Relaxed surfaces of VCrO4H2 (Pm)

Miller indices refer to the conventional cell with roughly a = 5.2 Å, b = 3.0 Å, c = 4.8 Å, beta = 110.8°. A slab's termination, or an adsorbate's site, needn't be the most stable one. Unless it was free, the lattice is the bulk crystal's, which may come from another functional.

A (001) slab (8 Cr, 16 H, 32 O and 8 V atoms, net moment 1.4 μB), relaxed in r2SCAN+rVV10 with the first 36 atoms held:
64
Lattice="5.9513 0 0 2.9756 5.1799 0 0 0 32.7713" pbc="T T F"
H 2.976 0.153 11.827
H 5.951 0.153 11.827
H 4.463 2.735 11.85
H 7.439 2.735 11.85
O 2.976 0.155 12.865
O 5.951 0.155 12.865
O 4.463 2.775 12.872
O 7.439 2.775 12.872
Cr 4.463 4.494 13.922
Cr 7.439 4.494 13.922
V 2.976 1.899 13.978
V 5.951 1.899 13.978
O 1.488 1.033 14.902
O 4.463 1.033 14.902
O 2.976 3.68 14.906
O 5.951 3.68 14.906
H 1.488 1.1 16.397
H 4.463 1.1 16.397
H 2.976 3.698 16.374
H 5.951 3.698 16.374
O 1.488 1.141 17.419
O 4.463 1.141 17.419
O 2.976 3.701 17.412
O 5.951 3.701 17.412
V 2.976 0.265 18.525
V 5.951 0.265 18.525
Cr 4.463 2.86 18.469
Cr 7.439 2.86 18.469
O 4.463 4.579 19.449
O 7.439 4.579 19.449
O 2.976 2.046 19.453
O 5.951 2.046 19.453
H 2.976 2.064 20.921
H 5.951 2.064 20.921
H 4.463 4.646 20.944
H 7.439 4.646 20.944
H 3.03 1.838 7.371
H 7.568 4.526 7.363
O 2.998 1.831 8.331
O 7.446 4.453 8.312
O 5.916 1.837 8.408
O 4.416 4.411 8.365
V 5.825 3.525 9.331
Cr 1.45 0.981 9.367
Cr 4.488 0.97 9.414
V 3.064 3.607 9.438
O 2.959 0.098 10.331
O 7.453 2.779 10.276
O 5.962 0.131 10.393
O 4.432 2.64 10.433
O 2.973 2.07 21.969
O 5.946 2.053 21.954
O 4.479 4.748 21.951
O 7.436 4.652 21.985
Cr 1.448 1.237 22.99
Cr 4.498 1.231 23.011
V 5.857 3.785 23.035
V 3.08 3.849 23.071
O 5.974 0.433 23.977
O 4.443 2.876 24.044
O 2.957 0.422 24.056
O 7.435 2.931 24.074
H 2.959 0.52 25.012
H 7.35 2.856 25.028

A (001) slab (4 Cr, 8 H, 16 O and 4 V atoms, net moment 1.3 μB), relaxed in r2SCAN+rVV10 with the first 16 atoms held:
32
Lattice="2.9756 0 0 0 5.1799 0 0 0 31.2802" pbc="T T F"
H 0 5.027 11.827
H 1.488 2.445 11.85
O 1.488 2.405 12.872
O 0 5.025 12.865
Cr 1.488 0.686 13.922
V 0 3.281 13.978
O 0 1.5 14.906
O 1.488 4.147 14.902
H 0 1.481 16.374
H 1.488 4.08 16.397
O 0 1.479 17.412
O 1.488 4.039 17.419
Cr 1.488 2.32 18.469
V 0 4.915 18.525
O 1.488 0.601 19.449
O 0 3.134 19.453
H 1.488 0.707 7.277
H 0 3.45 7.301
O 1.488 0.719 8.239
O 0 3.393 8.261
V 0 1.624 9.394
Cr 1.488 4.212 9.412
O 0 5.007 10.349
O 1.488 2.534 10.36
H 0 3.066 20.904
H 1.488 0.594 20.972
O 0 3.058 21.95
O 1.488 0.557 21.985
Cr 1.488 3.966 22.955
V 0 1.353 23.19
O 1.488 2.259 23.935
O 0 4.847 23.876

A (001) slab (12 Cr, 24 H, 48 O and 12 V atoms), relaxed in r2SCAN+rVV10 with the first 54 atoms held:
96
Lattice="5.9738 0 0 1.5271 7.7406 0 0 0 32.7713" pbc="T T F"
H 4.359 2.504 11.827
H 2.877 5.084 11.827
H 7.368 7.665 11.827
H 1.379 2.508 11.85
H 5.871 5.088 11.85
H 4.389 7.669 11.85
O 1.344 2.488 12.872
O 4.357 2.503 12.865
O 2.875 5.083 12.865
O 5.835 5.068 12.872
O 4.353 7.648 12.872
O 7.367 7.663 12.865
Cr 5.828 1.632 13.922
Cr 4.345 4.212 13.922
Cr 2.863 6.792 13.922
V 2.845 1.634 13.978
V 1.362 4.214 13.978
V 5.854 6.795 13.978
O 1.3 0.747 14.906
O 4.337 0.775 14.902
O 5.792 3.327 14.906
O 2.854 3.356 14.902
O 1.372 5.936 14.902
O 4.31 5.907 14.906
H 1.285 0.738 16.374
H 4.279 0.742 16.397
H 2.796 3.322 16.397
H 5.776 3.318 16.374
H 1.314 5.902 16.397
H 4.294 5.898 16.374
O 1.283 0.737 17.412
O 4.243 0.722 17.419
O 2.761 3.302 17.419
O 5.774 3.317 17.412
O 1.279 5.882 17.419
O 4.292 5.897 17.412
Cr 1.271 2.446 18.469
V 4.262 2.448 18.525
V 2.779 5.028 18.525
Cr 5.762 5.026 18.469
Cr 4.28 7.606 18.469
V 7.271 7.609 18.525
O 5.754 1.589 19.449
O 4.272 4.17 19.449
O 2.789 6.75 19.449
O 2.717 1.561 19.453
O 1.235 4.141 19.453
O 5.727 6.721 19.453
H 2.702 1.552 20.921
H 5.696 1.556 20.944
H 1.219 4.132 20.921
H 4.213 4.136 20.944
H 2.731 6.716 20.944
H 5.711 6.712 20.921
H 3.047 1.631 7.343
H 1.39 4.441 7.349
H 2.887 6.814 7.338
H 5.823 1.608 7.37
O 5.872 1.637 8.327
O 2.968 1.687 8.296
O 1.45 4.303 8.296
O 4.448 4.262 8.314
O 2.901 6.862 8.295
O 5.938 6.839 8.388
V 4.497 5.911 9.325
Cr 4.395 0.752 9.422
Cr 2.986 3.44 9.366
V 5.827 3.468 9.409
Cr 1.405 6.006 9.415
V 1.452 0.833 9.469
O 1.434 2.554 10.282
O 2.933 5.116 10.334
O 4.348 2.505 10.371
O 5.972 5.107 10.42
O 4.409 7.671 10.364
O 7.393 7.684 10.397
O 2.686 1.558 21.964
O 5.731 1.578 21.976
O 1.205 4.104 21.973
O 4.128 4.16 21.964
O 2.718 6.62 21.962
O 5.749 6.744 21.95
Cr 4.208 0.708 23.019
Cr 2.719 3.235 22.982
Cr 1.183 5.866 22.989
V 1.205 0.584 23.077
V 5.613 3.317 23.086
V 4.288 5.911 23.073
O 4.163 2.413 23.95
O 7.192 7.552 23.939
O 2.67 4.967 24.039
O 5.702 4.998 23.978
O 4.234 7.584 23.972
O 1.238 2.407 24.078
H 1.317 2.358 25.036
H 2.603 4.966 24.999
